Relaxed crystal structures

OsCl5 (P-1), relaxed in r2SCAN+rVV10:
{"group": "P-1", "cell": {"a": 6.007, "b": 6.63, "c": 8.891, "alpha": 70.32, "beta": 89.1, "gamma": 62.4}, "sites": [["Os", "2i", 0.1092, 0.2887, 0.2137], ["Cl", "2i", 0.0612, 0.6873, 0.0439], ["Cl", "2i", 0.1327, 0.9231, 0.3367], ["Cl", "2i", 0.2587, 0.312, 0.4318], ["Cl", "2i", 0.2987, 0.513, 0.7459], ["Cl", "2i", 0.505, 0.1155, 0.1506]]}

Cs2OsBr6 (I4/mmm), relaxed in r2SCAN+rVV10:
{"group": "I4/mmm", "cell": {"a": 7.621, "c": 10.283}, "sites": [["Os", "2a", 0, 0, 0], ["Cs", "4d", 0, 0.5, 0.25], ["Br", "8h", 0.2334, 0.2334, 0], ["Br", "4e", 0, 0, 0.2405]]}

Cs4Os2O3Br9 (I4/mmm), relaxed in r2SCAN+rVV10:
{"group": "I4/mmm", "cell": {"a": 10.512, "c": 20.78}, "sites": [["Os", "2a", 0, 0, 0], ["Os", "2b", 0, 0, 0.5], ["Os", "4d", 0, 0.5, 0.25], ["Cs", "16m", 0.2523, 0.2523, 0.1264], ["Br", "8i", 0.2378, 0, 0], ["Br", "4e", 0, 0, 0.1202], ["Br", "8j", 0.2562, 0.5, 0], ["Br", "16n", 0, 0.2568, 0.2501], ["O", "4e", 0, 0, 0.4165], ["O", "8g", 0, 0.5, 0.1664]]}
